Relaxed structures: Fm-3m CaF2(110) on Pm-3m Sr3BiN(110)

2 cells of CaF2(110) on 1 of Sr3BiN(110), with [001] along [001]; the film is strained by −4.0% and −4.0% in the plane and +3.6% along its normal. The learned potential PET-MAD placed the film on the substrate, for up to three pairs of terminations. DFT then relaxed up to 6 Å on each side of the interface, with the rest of the substrate held and the rest of the film rigid, and the same atoms of each slab alone.

The strained slab of Fm-3m CaF2(110) alone (20 Ca and 40 F atoms), relaxed in r2SCAN+rVV10:
60
Lattice="5.2091 0 0 0 7.3668 0 0 0 32" pbc="T T F"
F 1.305 1.747 7.046
F 3.934 1.747 7.044
F 1.304 5.431 7.044
F 3.934 5.431 7.046
Ca 0.015 3.589 7.21
Ca 0.015 7.273 7.21
Ca 2.619 1.748 8.983
Ca 2.619 5.431 8.982
F 1.289 3.59 9.072
F 3.948 3.589 9.071
F 1.289 7.272 9.072
F 3.948 7.273 9.071
F 1.349 1.748 11.026
F 3.888 1.748 11.027
F 1.349 5.432 11.027
F 3.887 5.432 11.026
Ca 0.014 3.59 11.055
Ca 0.014 7.273 11.055
Ca 2.618 1.749 13.018
F 1.284 3.59 13.018
F 3.952 3.591 13.017
Ca 2.618 5.433 13.018
F 1.284 7.274 13.018
F 3.952 7.274 13.017
F 1.348 1.749 15.006
F 3.888 1.748 15.006
Ca 0.014 3.591 15.007
F 1.348 5.433 15.006
F 3.888 5.432 15.006
Ca 0.014 7.274 15.007
Ca 2.618 1.749 16.995
F 1.284 3.59 16.995
F 3.952 3.591 16.995
Ca 2.618 5.433 16.995
F 1.284 7.274 16.995
F 3.952 7.274 16.995
F 1.348 1.749 18.983
F 3.888 1.748 18.984
Ca 0.014 3.591 18.984
F 1.348 5.433 18.983
F 3.888 5.432 18.984
Ca 0.014 7.274 18.984
Ca 2.619 1.748 20.953
F 1.281 3.589 20.981
F 3.957 3.589 20.98
Ca 2.619 5.431 20.953
F 1.281 7.273 20.981
F 3.957 7.273 20.98
F 1.343 1.746 22.941
F 3.891 1.747 22.938
F 1.343 5.43 22.941
F 3.891 5.43 22.938
Ca 0.013 3.588 23.032
Ca 0.013 7.272 23.032
Ca 2.618 1.746 24.796
Ca 2.618 5.429 24.796
F 1.331 3.587 24.982
F 3.907 3.588 24.976
F 1.331 7.27 24.982
F 3.907 7.271 24.976
